Relaxed structures from a DFT study of W at the Σ9 (221)[1-10] symmetric tilt grain boundary in bcc Mo

They can include metastable forms and reference structures, such as a clean host or a free molecule. Learned potentials proposed many of the starting structures, and made any amorphous part.

A periodic cell (Mo143W), relaxed in r2SCAN with the first 21 atoms held:
144
Lattice="6.6838 6.6838 0 -6.6838 6.6838 0 0 0 25.7116" pbc="T T T"
Mo -2.228 5.874 0.525
Mo 2.228 5.874 0.525
Mo 0 12.558 0.525
Mo 0 4.36 0.55
Mo -2.228 11.044 0.55
Mo 2.228 11.044 0.55
Mo -2.228 2.847 0.97
Mo 2.228 2.847 0.97
Mo 0 9.531 0.97
Mo 0 1.44 1.784
Mo -2.228 8.124 1.784
Mo 2.228 8.124 1.784
Mo -2.228 5.255 23.908
Mo 2.228 5.255 23.908
Mo 0 11.939 23.908
Mo -4.456 6.87 24.622
Mo 0 6.87 24.622
Mo 4.456 6.87 24.622
Mo 0 1.664 24.924
Mo -2.228 8.348 24.924
Mo 2.228 8.348 24.924
Mo -4.455 6.611 2.278
Mo 0 6.612 2.278
Mo 4.456 6.612 2.278
Mo -2.228 5.047 2.838
Mo 2.228 5.047 2.838
Mo 0 11.731 2.839
Mo 0.001 3.599 3.251
Mo -2.227 10.283 3.251
Mo 2.228 10.283 3.251
Mo -4.455 8.801 3.806
Mo 0.001 8.802 3.805
Mo 4.456 8.801 3.806
Mo -0.001 0.647 4.368
Mo -2.228 7.331 4.367
Mo 2.227 7.331 4.367
Mo -4.455 5.829 4.878
Mo 0 5.829 4.876
Mo 4.456 5.829 4.878
Mo -2.228 4.337 5.391
Mo 2.228 4.337 5.391
Mo 0 11.021 5.391
Mo 0.001 2.852 5.92
Mo -2.228 9.538 5.92
Mo 2.229 9.538 5.92
Mo -4.456 8.054 6.442
Mo 0 8.055 6.442
Mo 4.456 8.054 6.442
Mo -2.226 6.562 6.98
Mo 2.227 6.562 6.98
Mo 0.001 13.245 6.979
Mo -4.455 5.08 7.5
Mo 0.001 5.078 7.498
Mo 4.458 5.08 7.5
Mo -2.227 3.586 8.017
Mo 2.228 3.586 8.017
Mo 0.001 10.269 8.018
Mo 0.001 2.111 8.535
Mo -2.228 8.796 8.535
Mo 2.229 8.796 8.534
Mo -4.456 7.296 9.081
W 0.001 7.296 9.084
Mo 4.458 7.296 9.082
Mo -2.23 5.816 9.593
Mo 2.231 5.816 9.593
Mo 0 12.502 9.593
Mo 0.001 4.339 10.156
Mo -2.227 11.024 10.158
Mo 2.229 11.024 10.158
Mo -2.227 2.855 10.644
Mo 2.227 2.855 10.644
Mo 0.001 9.54 10.643
Mo 0.002 1.428 11.051
Mo -2.225 8.112 11.052
Mo 2.229 8.112 11.052
Mo -4.456 6.495 11.766
Mo 0.001 6.496 11.758
Mo 4.458 6.495 11.766
Mo -2.227 5.02 12.074
Mo 2.23 5.02 12.074
Mo 0.001 11.706 12.074
Mo 0 0.804 13.382
Mo -2.23 2.317 13.404
Mo 2.228 2.317 13.404
Mo -2.228 7.486 13.381
Mo 2.228 7.486 13.381
Mo -0.001 9.001 13.405
Mo -0.002 3.828 13.817
Mo -2.23 10.512 13.817
Mo 2.225 10.512 13.817
Mo -2.23 5.232 14.643
Mo 2.226 5.232 14.643
Mo -0.002 11.917 14.643
Mo -4.457 6.747 15.133
Mo -0.001 6.747 15.132
Mo 4.455 6.747 15.133
Mo -0.002 1.629 15.695
Mo -2.23 8.313 15.694
Mo 2.226 8.313 15.694
Mo -2.229 3.077 16.107
Mo 2.227 3.076 16.107
Mo -0.001 9.76 16.106
Mo -4.458 4.559 16.662
Mo -0.002 4.559 16.662
Mo 4.455 4.559 16.662
Mo -2.23 6.03 17.223
Mo 2.225 6.029 17.223
Mo -0.002 12.713 17.224
Mo -4.457 7.532 17.733
Mo -0.002 7.532 17.733
Mo 4.454 7.532 17.733
Mo -0.002 2.341 18.247
Mo -2.23 9.025 18.247
Mo 2.226 9.025 18.247
Mo -2.229 3.825 18.776
Mo 2.227 3.825 18.776
Mo -0.001 10.509 18.776
Mo -4.458 5.308 19.298
Mo -0.002 5.308 19.298
Mo 4.454 5.308 19.298
Mo -0.001 0.117 19.833
Mo -2.229 6.801 19.834
Mo 2.227 6.8 19.833
Mo -4.456 8.283 20.355
Mo 0 8.283 20.355
Mo 4.455 8.283 20.355
Mo -0.001 3.093 20.872
Mo -2.229 9.777 20.872
Mo 2.227 9.777 20.872
Mo -2.229 4.569 21.39
Mo 2.227 4.569 21.39
Mo -0.001 11.253 21.39
Mo -4.457 6.069 21.937
Mo -0.001 6.069 21.937
Mo 4.455 6.069 21.937
Mo -0.001 0.862 22.448
Mo -2.229 7.546 22.448
Mo 2.227 7.546 22.448
Mo -2.229 2.343 23.012
Mo 2.227 2.343 23.012
Mo -0.001 9.027 23.012
Mo -0.002 3.828 23.496
Mo -2.23 10.511 23.496
Mo 2.226 10.511 23.496

A periodic cell (Mo143W), relaxed in r2SCAN with the first 21 atoms held:
144
Lattice="6.6838 6.6838 0 -6.6838 6.6838 0 0 0 25.7116" pbc="T T T"
Mo -2.228 5.874 0.525
Mo 2.228 5.874 0.525
Mo 0 12.558 0.525
Mo 0 4.36 0.55
Mo -2.228 11.044 0.55
Mo 2.228 11.044 0.55
Mo -2.228 2.847 0.97
Mo 2.228 2.847 0.97
Mo 0 9.531 0.97
Mo 0 1.44 1.784
Mo -2.228 8.124 1.784
Mo 2.228 8.124 1.784
Mo -2.228 5.255 23.908
Mo 2.228 5.255 23.908
Mo 0 11.939 23.908
Mo -4.456 6.87 24.622
Mo 0 6.87 24.622
Mo 4.456 6.87 24.622
Mo 0 1.664 24.924
Mo -2.228 8.348 24.924
Mo 2.228 8.348 24.924
Mo -4.456 6.611 2.278
Mo 0 6.611 2.278
Mo 4.456 6.612 2.278
Mo -2.228 5.047 2.838
Mo 2.228 5.047 2.838
Mo 0 11.731 2.838
Mo 0.001 3.599 3.251
Mo -2.227 10.283 3.251
Mo 2.229 10.283 3.251
Mo -4.455 8.801 3.806
Mo 0.001 8.801 3.806
Mo 4.457 8.801 3.806
Mo 0 0.647 4.368
Mo -2.228 7.331 4.368
Mo 2.228 7.331 4.368
Mo -4.455 5.829 4.877
Mo 0.001 5.829 4.877
Mo 4.457 5.829 4.877
Mo -2.228 4.336 5.391
Mo 2.228 4.337 5.391
Mo 0 11.02 5.391
Mo 0.001 2.853 5.92
Mo -2.227 9.537 5.92
Mo 2.229 9.537 5.92
Mo -4.456 8.054 6.442
Mo 0 8.054 6.442
Mo 4.456 8.054 6.442
Mo -2.227 6.562 6.977
Mo 2.229 6.562 6.977
Mo 0.001 13.245 6.977
Mo -4.454 5.08 7.5
Mo 0.001 5.08 7.5
Mo 4.457 5.079 7.5
Mo -2.227 3.586 8.017
Mo 2.229 3.586 8.016
Mo 0.001 10.27 8.017
Mo 0.001 2.111 8.535
Mo -2.227 8.794 8.535
Mo 2.229 8.795 8.535
Mo -4.455 7.295 9.08
Mo 0.001 7.295 9.08
Mo 4.457 7.295 9.08
Mo -2.228 5.818 9.593
Mo 2.228 5.818 9.592
Mo 0.001 12.502 9.593
Mo 0.001 4.338 10.156
Mo -2.227 11.022 10.156
Mo 2.229 11.023 10.157
Mo -2.227 2.855 10.642
Mo 2.228 2.855 10.642
Mo 0 9.539 10.642
Mo 0.002 1.428 11.051
Mo -2.226 8.112 11.051
Mo 2.23 8.112 11.051
Mo -4.455 6.496 11.764
Mo 0.002 6.495 11.762
Mo 4.457 6.495 11.762
Mo -2.226 5.021 12.072
Mo 2.23 5.02 12.072
Mo 0.001 11.705 12.072
Mo -0.002 0.801 13.38
Mo -2.229 2.316 13.402
Mo 2.227 2.318 13.403
Mo -2.226 7.485 13.38
Mo 2.228 7.485 13.38
Mo -0.001 8.999 13.402
Mo -0.002 3.828 13.815
Mo -2.23 10.511 13.814
Mo 2.226 10.509 13.832
Mo -2.232 5.231 14.643
Mo 2.226 5.232 14.643
Mo -0.001 11.915 14.643
Mo -0.001 6.747 15.132
Mo 4.455 6.747 15.131
Mo -4.457 6.757 15.128
Mo -0.002 1.63 15.692
Mo -2.229 8.314 15.692
Mo 2.226 8.311 15.693
Mo -2.226 3.074 16.108
Mo 2.227 3.078 16.106
Mo -0.004 9.758 16.108
W -4.457 4.556 16.657
Mo 0 4.559 16.662
Mo 4.454 4.559 16.662
Mo -2.229 6.03 17.223
Mo 2.226 6.029 17.224
Mo -0.003 12.714 17.223
Mo -4.457 7.53 17.731
Mo -0.001 7.531 17.733
Mo 4.454 7.531 17.733
Mo -0.002 2.34 18.247
Mo -2.231 9.024 18.247
Mo 2.226 9.024 18.247
Mo -2.23 3.825 18.775
Mo 2.227 3.824 18.775
Mo 0 10.509 18.775
Mo -4.458 5.308 19.298
Mo -0.002 5.307 19.298
Mo 4.454 5.308 19.298
Mo -0.002 0.117 19.834
Mo -2.229 6.801 19.834
Mo 2.227 6.799 19.835
Mo -4.456 8.283 20.356
Mo 0 8.283 20.355
Mo 4.455 8.283 20.355
Mo -0.002 3.094 20.871
Mo -2.229 9.777 20.871
Mo 2.227 9.777 20.873
Mo -2.229 4.569 21.39
Mo 2.227 4.569 21.39
Mo -0.001 11.253 21.39
Mo -4.457 6.069 21.937
Mo -0.001 6.069 21.937
Mo 4.455 6.069 21.937
Mo -0.001 0.862 22.448
Mo -2.229 7.546 22.448
Mo 2.227 7.546 22.448
Mo -2.229 2.343 23.012
Mo 2.227 2.343 23.012
Mo -0.001 9.027 23.012
Mo -0.002 3.827 23.496
Mo -2.229 10.511 23.496
Mo 2.226 10.511 23.496

A periodic cell (Mo143W), relaxed in r2SCAN with the first 21 atoms held:
144
Lattice="6.6838 6.6838 0 -6.6838 6.6838 0 0 0 25.7116" pbc="T T T"
Mo -2.228 5.874 0.525
Mo 2.228 5.874 0.525
Mo 0 12.558 0.525
Mo 0 4.36 0.55
Mo -2.228 11.044 0.55
Mo 2.228 11.044 0.55
Mo -2.228 2.847 0.97
Mo 2.228 2.847 0.97
Mo 0 9.531 0.97
Mo 0 1.44 1.784
Mo -2.228 8.124 1.784
Mo 2.228 8.124 1.784
Mo -2.228 5.255 23.908
Mo 2.228 5.255 23.908
Mo 0 11.939 23.908
Mo -4.456 6.87 24.622
Mo 0 6.87 24.622
Mo 4.456 6.87 24.622
Mo 0 1.664 24.924
Mo -2.228 8.348 24.924
Mo 2.228 8.348 24.924
Mo -4.455 6.612 2.278
Mo 0 6.612 2.278
Mo 4.456 6.612 2.278
Mo -2.228 5.047 2.838
Mo 2.228 5.048 2.838
Mo 0 11.731 2.838
Mo 0.001 3.6 3.251
Mo -2.227 10.283 3.251
Mo 2.229 10.283 3.251
Mo -4.455 8.802 3.806
Mo 0.001 8.802 3.806
Mo 4.456 8.802 3.806
Mo -0.001 0.649 4.366
Mo -2.229 7.333 4.367
Mo 2.228 7.332 4.367
Mo -4.455 5.83 4.877
Mo 0 5.83 4.877
Mo 4.456 5.83 4.877
Mo -2.228 4.338 5.392
Mo 2.228 4.338 5.392
Mo 0 11.021 5.39
Mo 0.001 2.855 5.92
Mo -2.227 9.539 5.921
Mo 2.229 9.539 5.921
Mo -4.455 8.057 6.441
Mo 0 8.054 6.442
Mo 4.455 8.057 6.441
Mo -2.227 6.564 6.977
Mo 2.228 6.564 6.977
Mo 0.001 13.249 6.974
Mo -4.455 5.082 7.501
Mo 0.001 5.081 7.501
Mo 4.457 5.082 7.501
Mo -2.227 3.589 8.017
Mo 2.228 3.589 8.017
Mo 0.001 10.272 8.015
Mo 0.001 2.113 8.536
Mo -2.227 8.797 8.535
Mo 2.228 8.797 8.535
Mo -4.453 7.301 9.077
Mo 0.001 7.299 9.08
Mo 4.455 7.301 9.078
Mo -2.226 5.82 9.593
Mo 2.227 5.82 9.593
W 0 12.506 9.587
Mo 0.001 4.343 10.159
Mo -2.228 11.025 10.154
Mo 2.229 11.025 10.154
Mo -2.226 2.858 10.645
Mo 2.227 2.858 10.645
Mo 0 9.545 10.646
Mo 0.002 1.431 11.057
Mo -2.226 8.115 11.053
Mo 2.23 8.114 11.053
Mo -4.457 6.501 11.753
Mo 0.001 6.501 11.76
Mo 4.459 6.501 11.753
Mo -2.229 5.025 12.073
Mo 2.232 5.025 12.073
Mo 0.001 11.712 12.082
Mo 0 0.793 13.387
Mo -2.229 2.313 13.405
Mo 2.227 2.312 13.405
Mo -2.229 7.482 13.382
Mo 2.228 7.482 13.382
Mo -0.001 8.998 13.405
Mo -0.003 3.823 13.812
Mo -2.231 10.507 13.817
Mo 2.225 10.507 13.817
Mo -2.229 5.227 14.645
Mo 2.225 5.227 14.645
Mo -0.002 11.908 14.652
Mo -4.457 6.743 15.133
Mo -0.001 6.743 15.132
Mo 4.454 6.743 15.133
Mo -0.002 1.626 15.696
Mo -2.23 8.309 15.695
Mo 2.226 8.309 15.695
Mo -2.229 3.073 16.107
Mo 2.226 3.073 16.107
Mo -0.001 9.755 16.109
Mo -4.456 4.555 16.663
Mo -0.002 4.556 16.662
Mo 4.453 4.555 16.663
Mo -2.23 6.027 17.224
Mo 2.226 6.027 17.224
Mo -0.002 12.71 17.225
Mo -4.457 7.529 17.734
Mo -0.001 7.529 17.733
Mo 4.454 7.529 17.734
Mo -0.002 2.338 18.247
Mo -2.23 9.022 18.247
Mo 2.226 9.022 18.247
Mo -2.229 3.822 18.777
Mo 2.226 3.822 18.777
Mo -0.001 10.506 18.777
Mo -4.458 5.306 19.299
Mo -0.002 5.306 19.298
Mo 4.454 5.306 19.299
Mo -0.001 0.115 19.834
Mo -2.229 6.799 19.834
Mo 2.227 6.799 19.834
Mo -4.456 8.282 20.356
Mo 0 8.281 20.356
Mo 4.455 8.282 20.356
Mo -0.001 3.092 20.873
Mo -2.229 9.776 20.873
Mo 2.227 9.776 20.873
Mo -2.229 4.568 21.391
Mo 2.227 4.568 21.391
Mo -0.001 11.252 21.391
Mo -4.457 6.068 21.937
Mo -0.001 6.068 21.937
Mo 4.455 6.068 21.937
Mo -0.001 0.861 22.448
Mo -2.229 7.545 22.448
Mo 2.227 7.545 22.448
Mo -2.229 2.342 23.013
Mo 2.227 2.342 23.013
Mo -0.001 9.026 23.013
Mo -0.002 3.827 23.496
Mo -2.23 10.511 23.496
Mo 2.227 10.511 23.496

A periodic cell (Mo143W), relaxed in r2SCAN with the first 21 atoms held:
144
Lattice="6.6838 6.6838 0 -6.6838 6.6838 0 0 0 25.7116" pbc="T T T"
Mo -2.228 5.874 0.525
Mo 2.228 5.874 0.525
Mo 0 12.558 0.525
Mo 0 4.36 0.55
Mo -2.228 11.044 0.55
Mo 2.228 11.044 0.55
Mo -2.228 2.847 0.97
Mo 2.228 2.847 0.97
Mo 0 9.531 0.97
Mo 0 1.44 1.784
Mo -2.228 8.124 1.784
Mo 2.228 8.124 1.784
Mo -2.228 5.255 23.908
Mo 2.228 5.255 23.908
Mo 0 11.939 23.908
Mo -4.456 6.87 24.622
Mo 0 6.87 24.622
Mo 4.456 6.87 24.622
Mo 0 1.664 24.924
Mo -2.228 8.348 24.924
Mo 2.228 8.348 24.924
Mo -4.455 6.611 2.277
Mo 0 6.611 2.278
Mo 4.456 6.611 2.277
Mo -2.228 5.046 2.838
Mo 2.228 5.046 2.838
Mo 0 11.73 2.838
Mo 0.001 3.598 3.251
Mo -2.227 10.282 3.251
Mo 2.228 10.282 3.251
Mo -4.455 8.8 3.806
Mo 0 8.8 3.806
Mo 4.456 8.8 3.806
Mo 0 0.646 4.367
Mo -2.228 7.33 4.367
Mo 2.228 7.33 4.367
Mo -4.455 5.828 4.877
Mo 0 5.828 4.877
Mo 4.456 5.828 4.877
Mo -2.228 4.335 5.391
Mo 2.228 4.335 5.391
Mo 0 11.019 5.391
Mo 0.001 2.852 5.92
Mo -2.227 9.535 5.92
Mo 2.229 9.535 5.92
Mo -4.456 8.053 6.442
Mo 0 8.053 6.442
Mo 4.456 8.053 6.442
Mo -2.227 6.56 6.977
Mo 2.229 6.56 6.977
Mo 0.001 13.244 6.977
Mo -4.454 5.078 7.499
Mo 0.001 5.078 7.499
Mo 4.457 5.078 7.499
Mo -2.227 3.584 8.016
Mo 2.229 3.585 8.016
Mo 0.001 10.268 8.016
Mo 0.001 2.109 8.533
Mo -2.228 8.793 8.534
Mo 2.229 8.793 8.534
Mo -4.455 7.293 9.08
Mo 0.001 7.293 9.08
Mo 4.457 7.293 9.08
Mo -2.228 5.816 9.593
Mo 2.229 5.816 9.593
Mo 0.001 12.5 9.592
Mo 0.001 4.336 10.157
Mo -2.226 11.02 10.156
Mo 2.228 11.02 10.156
Mo -2.228 2.852 10.64
Mo 2.228 2.852 10.639
Mo 0.001 9.536 10.637
Mo 0.002 1.426 11.048
Mo -2.226 8.11 11.049
Mo 2.23 8.11 11.049
Mo -4.456 6.491 11.767
Mo 0.001 6.492 11.766
Mo 4.459 6.49 11.767
Mo -2.227 5.017 12.071
Mo 2.231 5.016 12.071
Mo 0.002 11.696 12.07
Mo 0 0.809 13.377
Mo -2.23 2.318 13.404
Mo 2.228 2.318 13.404
Mo -2.229 7.484 13.377
Mo 2.23 7.484 13.377
Mo -0.001 9.003 13.416
Mo -0.002 3.83 13.816
Mo -2.228 10.512 13.825
Mo 2.224 10.512 13.826
Mo -2.23 5.234 14.642
Mo 2.226 5.234 14.642
Mo -0.002 11.929 14.64
Mo -4.457 6.751 15.133
Mo -0.001 6.75 15.133
Mo 4.455 6.751 15.133
Mo -0.002 1.631 15.693
Mo -2.233 8.311 15.692
Mo 2.23 8.311 15.692
Mo -2.227 3.077 16.107
Mo 2.225 3.077 16.106
W -0.001 9.76 16.108
Mo -4.456 4.56 16.662
Mo -0.002 4.56 16.662
Mo 4.453 4.56 16.662
Mo -2.23 6.03 17.224
Mo 2.225 6.03 17.224
Mo -0.002 12.713 17.223
Mo -4.458 7.533 17.734
Mo -0.001 7.532 17.734
Mo 4.455 7.533 17.734
Mo -0.002 2.341 18.247
Mo -2.23 9.026 18.246
Mo 2.225 9.025 18.246
Mo -2.229 3.826 18.777
Mo 2.226 3.826 18.777
Mo -0.001 10.509 18.777
Mo -4.457 5.309 19.299
Mo -0.002 5.307 19.299
Mo 4.453 5.309 19.299
Mo -0.001 0.117 19.834
Mo -2.229 6.801 19.834
Mo 2.227 6.801 19.834
Mo -4.456 8.284 20.355
Mo 0 8.283 20.357
Mo 4.455 8.284 20.355
Mo -0.001 3.094 20.872
Mo -2.229 9.778 20.873
Mo 2.227 9.778 20.873
Mo -2.229 4.57 21.39
Mo 2.227 4.569 21.39
Mo -0.001 11.253 21.391
Mo -4.457 6.069 21.937
Mo -0.001 6.069 21.937
Mo 4.455 6.069 21.937
Mo -0.001 0.863 22.448
Mo -2.23 7.546 22.448
Mo 2.227 7.546 22.448
Mo -2.229 2.343 23.013
Mo 2.227 2.343 23.013
Mo -0.001 9.027 23.013
Mo -0.002 3.828 23.496
Mo -2.229 10.511 23.496
Mo 2.227 10.511 23.496

A periodic cell (Mo143W), relaxed in r2SCAN with the first 21 atoms held:
144
Lattice="6.6838 6.6838 0 -6.6838 6.6838 0 0 0 25.7116" pbc="T T T"
Mo -2.228 5.874 0.525
Mo 2.228 5.874 0.525
Mo 0 12.558 0.525
Mo 0 4.36 0.55
Mo -2.228 11.044 0.55
Mo 2.228 11.044 0.55
Mo -2.228 2.847 0.97
Mo 2.228 2.847 0.97
Mo 0 9.531 0.97
Mo 0 1.44 1.784
Mo -2.228 8.124 1.784
Mo 2.228 8.124 1.784
Mo -2.228 5.255 23.908
Mo 2.228 5.255 23.908
Mo 0 11.939 23.908
Mo -4.456 6.87 24.622
Mo 0 6.87 24.622
Mo 4.456 6.87 24.622
Mo 0 1.664 24.924
Mo -2.228 8.348 24.924
Mo 2.228 8.348 24.924
Mo -4.455 6.612 2.277
Mo 0 6.611 2.278
Mo 4.456 6.612 2.278
Mo -2.228 5.047 2.838
Mo 2.228 5.047 2.838
Mo 0 11.731 2.838
Mo 0.001 3.599 3.251
Mo -2.227 10.283 3.251
Mo 2.228 10.283 3.251
Mo -4.455 8.801 3.807
Mo 0.001 8.801 3.806
Mo 4.457 8.801 3.806
Mo 0 0.647 4.367
Mo -2.228 7.331 4.368
Mo 2.228 7.331 4.368
Mo -4.455 5.828 4.877
Mo 0 5.829 4.878
Mo 4.457 5.829 4.878
Mo -2.228 4.336 5.39
Mo 2.228 4.336 5.391
Mo 0 11.02 5.39
Mo 0 2.853 5.921
Mo -2.227 9.537 5.921
Mo 2.229 9.536 5.92
Mo -4.456 8.055 6.442
Mo 0 8.054 6.443
Mo 4.455 8.054 6.443
Mo -2.226 6.562 6.976
Mo 2.229 6.56 6.978
Mo 0 13.246 6.976
Mo -4.454 5.08 7.498
Mo 0.002 5.079 7.5
Mo 4.457 5.079 7.5
Mo -2.228 3.586 8.018
Mo 2.229 3.585 8.018
Mo 0.002 10.27 8.018
Mo 0.001 2.111 8.535
Mo -2.227 8.794 8.535
Mo 2.229 8.796 8.535
Mo -4.455 7.293 9.079
Mo 0.001 7.294 9.081
Mo 4.457 7.294 9.081
Mo -2.227 5.818 9.591
Mo 2.228 5.819 9.594
Mo 0 12.502 9.591
Mo 0.003 4.339 10.158
Mo -2.228 11.022 10.158
W 2.229 11.022 10.157
Mo -2.226 2.852 10.643
Mo 2.229 2.856 10.643
Mo 0 9.536 10.643
Mo 0.004 1.427 11.052
Mo -2.228 8.111 11.052
Mo 2.23 8.115 11.053
Mo -4.455 6.502 11.762
Mo 0 6.494 11.766
Mo 4.458 6.494 11.765
Mo -2.231 5.016 12.07
Mo 2.23 5.021 12.073
Mo 0.006 11.7 12.07
Mo -0.002 0.8 13.382
Mo -2.229 2.313 13.407
Mo 2.227 2.314 13.405
Mo -2.226 7.484 13.382
Mo 2.228 7.483 13.383
Mo -0.002 8.996 13.407
Mo -0.003 3.826 13.814
Mo -2.231 10.51 13.814
Mo 2.225 10.508 13.817
Mo -2.23 5.23 14.642
Mo 2.225 5.228 14.643
Mo -0.003 11.913 14.642
Mo -4.458 6.745 15.132
Mo -0.001 6.745 15.133
Mo 4.454 6.745 15.133
Mo -0.002 1.627 15.695
Mo -2.23 8.311 15.694
Mo 2.226 8.31 15.695
Mo -2.229 3.075 16.106
Mo 2.226 3.074 16.106
Mo -0.002 9.758 16.106
Mo -4.458 4.557 16.66
Mo -0.002 4.557 16.662
Mo 4.454 4.557 16.662
Mo -2.231 6.028 17.223
Mo 2.225 6.028 17.224
Mo -0.003 12.712 17.223
Mo -4.458 7.53 17.733
Mo -0.002 7.53 17.733
Mo 4.454 7.53 17.733
Mo -0.003 2.339 18.247
Mo -2.23 9.023 18.247
Mo 2.226 9.024 18.247
Mo -2.23 3.824 18.776
Mo 2.226 3.823 18.776
Mo -0.001 10.507 18.776
Mo -4.458 5.307 19.298
Mo -0.003 5.307 19.298
Mo 4.454 5.307 19.298
Mo -0.001 0.116 19.834
Mo -2.23 6.799 19.834
Mo 2.226 6.799 19.834
Mo -4.457 8.282 20.355
Mo -0.001 8.282 20.356
Mo 4.455 8.282 20.355
Mo -0.002 3.092 20.872
Mo -2.229 9.776 20.872
Mo 2.227 9.776 20.872
Mo -2.229 4.568 21.39
Mo 2.227 4.569 21.39
Mo -0.001 11.252 21.39
Mo -4.457 6.068 21.937
Mo -0.001 6.068 21.937
Mo 4.455 6.068 21.937
Mo -0.001 0.862 22.448
Mo -2.229 7.546 22.448
Mo 2.226 7.546 22.448
Mo -2.229 2.342 23.012
Mo 2.227 2.342 23.012
Mo -0.001 9.026 23.012
Mo -0.002 3.827 23.495
Mo -2.23 10.511 23.496
Mo 2.226 10.511 23.495

A periodic cell (Mo143W), relaxed in r2SCAN with the first 21 atoms held:
144
Lattice="6.6838 6.6838 0 -6.6838 6.6838 0 0 0 25.7116" pbc="T T T"
Mo -2.228 5.874 0.525
Mo 2.228 5.874 0.525
Mo 0 12.558 0.525
Mo 0 4.36 0.55
Mo -2.228 11.044 0.55
Mo 2.228 11.044 0.55
Mo -2.228 2.847 0.97
Mo 2.228 2.847 0.97
Mo 0 9.531 0.97
Mo 0 1.44 1.784
Mo -2.228 8.124 1.784
Mo 2.228 8.124 1.784
Mo -2.228 5.255 23.908
Mo 2.228 5.255 23.908
Mo 0 11.939 23.908
Mo -4.456 6.87 24.622
Mo 0 6.87 24.622
Mo 4.456 6.87 24.622
Mo 0 1.664 24.924
Mo -2.228 8.348 24.924
Mo 2.228 8.348 24.924
Mo -4.455 6.612 2.278
Mo 0 6.612 2.277
Mo 4.456 6.612 2.277
Mo -2.228 5.047 2.838
Mo 2.228 5.047 2.838
Mo 0 11.731 2.838
Mo 0.001 3.599 3.25
Mo -2.227 10.283 3.25
Mo 2.228 10.283 3.25
Mo -4.455 8.802 3.805
Mo 0.001 8.802 3.805
Mo 4.456 8.802 3.805
Mo 0 0.648 4.367
Mo -2.228 7.332 4.367
Mo 2.227 7.332 4.367
Mo -4.455 5.83 4.876
Mo 0 5.83 4.877
Mo 4.456 5.83 4.876
Mo -2.228 4.337 5.39
Mo 2.228 4.337 5.39
Mo 0 11.021 5.39
Mo 0.001 2.854 5.919
Mo -2.227 9.538 5.92
Mo 2.229 9.538 5.919
Mo -4.456 8.055 6.441
Mo 0 8.055 6.441
Mo 4.456 8.055 6.441
Mo -2.227 6.563 6.976
Mo 2.228 6.563 6.976
Mo 0.001 13.247 6.976
Mo -4.454 5.081 7.498
Mo 0.002 5.081 7.499
Mo 4.457 5.081 7.498
Mo -2.227 3.588 8.015
Mo 2.229 3.588 8.015
Mo 0.001 10.271 8.015
Mo 0.001 2.113 8.533
Mo -2.227 8.797 8.534
Mo 2.229 8.796 8.533
Mo -4.454 7.298 9.078
Mo 0.001 7.298 9.079
Mo 4.456 7.298 9.078
Mo -2.226 5.82 9.592
Mo 2.228 5.82 9.592
Mo 0 12.505 9.588
Mo 0.001 4.342 10.156
Mo -2.227 11.025 10.154
Mo 2.229 11.025 10.154
Mo -2.228 2.858 10.641
Mo 2.229 2.858 10.641
Mo 0.001 9.54 10.641
Mo 0.002 1.433 11.044
Mo -2.225 8.114 11.051
Mo 2.229 8.114 11.051
Mo -4.452 6.501 11.756
Mo 0.001 6.498 11.764
Mo 4.454 6.501 11.756
Mo -2.227 5.023 12.072
Mo 2.231 5.023 12.072
Mo 0.002 11.712 12.061
Mo 0 0.809 13.374
Mo -2.228 2.315 13.403
Mo 2.226 2.315 13.403
Mo -2.228 7.486 13.38
Mo 2.228 7.486 13.38
Mo -0.001 9.004 13.403
Mo -0.002 3.83 13.812
Mo -2.226 10.513 13.824
Mo 2.221 10.513 13.825
Mo -2.23 5.231 14.643
Mo 2.225 5.231 14.643
W -0.002 11.911 14.649
Mo -4.458 6.745 15.133
Mo -0.001 6.745 15.133
Mo 4.455 6.745 15.132
Mo -0.002 1.625 15.692
Mo -2.23 8.309 15.695
Mo 2.227 8.309 15.695
Mo -2.228 3.075 16.106
Mo 2.226 3.075 16.106
Mo -0.001 9.751 16.116
Mo -4.457 4.557 16.663
Mo -0.002 4.555 16.661
Mo 4.454 4.557 16.663
Mo -2.23 6.027 17.224
Mo 2.225 6.027 17.224
Mo -0.002 12.711 17.228
Mo -4.457 7.53 17.734
Mo -0.001 7.527 17.735
Mo 4.454 7.53 17.734
Mo -0.002 2.339 18.247
Mo -2.231 9.022 18.248
Mo 2.227 9.022 18.248
Mo -2.229 3.823 18.776
Mo 2.226 3.823 18.776
Mo -0.001 10.506 18.779
Mo -4.458 5.306 19.299
Mo -0.002 5.306 19.299
Mo 4.453 5.306 19.299
Mo -0.001 0.116 19.836
Mo -2.23 6.799 19.834
Mo 2.227 6.799 19.834
Mo -4.457 8.282 20.357
Mo 0 8.281 20.357
Mo 4.456 8.282 20.357
Mo -0.001 3.092 20.873
Mo -2.23 9.776 20.873
Mo 2.227 9.776 20.873
Mo -2.229 4.568 21.391
Mo 2.227 4.568 21.391
Mo -0.001 11.252 21.391
Mo -4.457 6.068 21.937
Mo -0.001 6.068 21.937
Mo 4.455 6.068 21.937
Mo -0.001 0.861 22.448
Mo -2.229 7.545 22.448
Mo 2.227 7.545 22.448
Mo -2.229 2.342 23.013
Mo 2.227 2.342 23.013
Mo -0.001 9.026 23.013
Mo -0.002 3.827 23.496
Mo -2.23 10.511 23.496
Mo 2.227 10.511 23.496
